Relaxed surfaces of BeZnGe2As4 (I-42m)

Miller indices refer to the conventional cell with roughly a = 5.6 Å, c = 11.1 Å. A slab's termination, or an adsorbate's site, needn't be the most stable one. Unless it was free, the lattice is the bulk crystal's, which may come from another functional.

A (001) slab with As4Ge2 beyond the crystal's formula (As12Be2Ge6Zn2), relaxed in r2SCAN+rVV10:
22
Lattice="5.5175 0 0 0 5.5175 0 0 0 27.8291" pbc="T T F"
As 0.892 0.892 6.965
As 4.626 4.626 6.965
Ge 2.759 0 8.434
Ge 0 2.759 8.434
As 4.009 1.508 9.917
As 1.508 4.009 9.917
Zn 0 0 11.084
Be 2.759 2.759 11.248
As 1.43 1.43 12.439
As 4.088 4.088 12.439
Ge 2.759 0 13.915
Ge 0 2.759 13.915
As 4.189 1.329 15.39
As 1.329 4.189 15.39
Be 0 0 16.581
Zn 2.759 2.759 16.745
As 1.25 1.25 17.912
As 4.267 4.267 17.912
Ge 2.759 0 19.396
Ge 0 2.759 19.396
As 3.65 1.867 20.864
As 1.867 3.65 20.864

A (001) slab with As8Ge4Zn2 beyond the crystal's formula (As16Be2Ge8Zn4), relaxed in r2SCAN+rVV10:
30
Lattice="5.5175 0 0 0 11.0349 0 0 0 24.8861" pbc="T T F"
Zn 0 0 7.858
As 3.873 1.646 8.134
As 1.644 9.389 8.134
As 0.917 4.629 8.195
As 4.6 6.406 8.195
Ge 2.759 0 9.634
Ge 5.426 2.851 9.675
Ge 2.759 5.517 9.726
Ge 0.091 8.184 9.675
As 1.286 1.314 11.105
As 4.231 9.721 11.105
As 4.138 4.162 11.244
As 1.379 6.873 11.244
Be 0 0 12.443
Zn 2.759 2.642 12.443
Be 0 5.517 12.443
Zn 2.759 8.393 12.443
As 1.379 4.162 13.642
As 4.138 6.873 13.642
As 4.231 1.314 13.781
As 1.286 9.721 13.781
Ge 0.091 2.851 15.211
Ge 2.759 5.517 15.16
Ge 5.426 8.184 15.211
Ge 2.759 0 15.252
As 4.6 4.629 16.692
As 0.917 6.406 16.692
As 1.644 1.646 16.752
As 3.873 9.389 16.752
Zn 0 0 17.028

A (001) slab with As4Ge2Zn2 beyond the crystal's formula (As8BeGe4Zn3), relaxed in r2SCAN+rVV10:
16
Lattice="5.5175 0 0 0 5.5175 0 0 0 24.8861" pbc="T T F"
Zn 0 0 7.892
As 1.615 1.615 8.169
As 3.902 3.902 8.169
Ge 2.759 0 9.691
Ge 0 2.759 9.691
As 4.211 1.307 11.18
As 1.307 4.211 11.18
Be 0 0 12.443
Zn 2.759 2.759 12.443
As 1.307 1.307 13.706
As 4.211 4.211 13.706
Ge 2.759 0 15.195
Ge 0 2.759 15.195
As 3.902 1.615 16.717
As 1.615 3.902 16.717
Zn 0 0 16.994

A (001) slab with As6Ge4Zn4 beyond the crystal's formula (As14Be2Ge8Zn6), relaxed in r2SCAN+rVV10:
30
Lattice="5.5175 0 0 0 11.0349 0 0 0 24.8861" pbc="T T F"
Zn 0.123 5.545 7.878
As 1.776 3.913 8.149
As 3.963 7.152 8.147
As 1.143 9.842 8.134
Zn 4.962 0.521 8.709
Ge 0.142 2.742 9.601
Ge 2.729 10.995 9.624
Ge 2.865 5.538 9.667
Ge 5.509 8.328 9.691
As 4.334 4.191 11.12
As 1.364 6.832 11.125
As 1.393 1.302 11.19
As 4.167 9.711 11.207
Be 0.012 0 12.443
Zn 2.795 2.842 12.389
Be 0.091 5.517 12.443
Zn 2.795 8.193 12.497
As 4.167 1.324 13.679
As 1.393 9.733 13.696
As 1.364 4.203 13.761
As 4.334 6.844 13.766
Ge 5.509 2.707 15.195
Ge 2.865 5.497 15.219
Ge 2.729 0.04 15.262
Ge 0.142 8.293 15.285
Zn 4.962 10.514 16.177
As 3.963 3.883 16.739
As 1.776 7.122 16.737
As 1.143 1.193 16.752
Zn 0.123 5.49 17.008
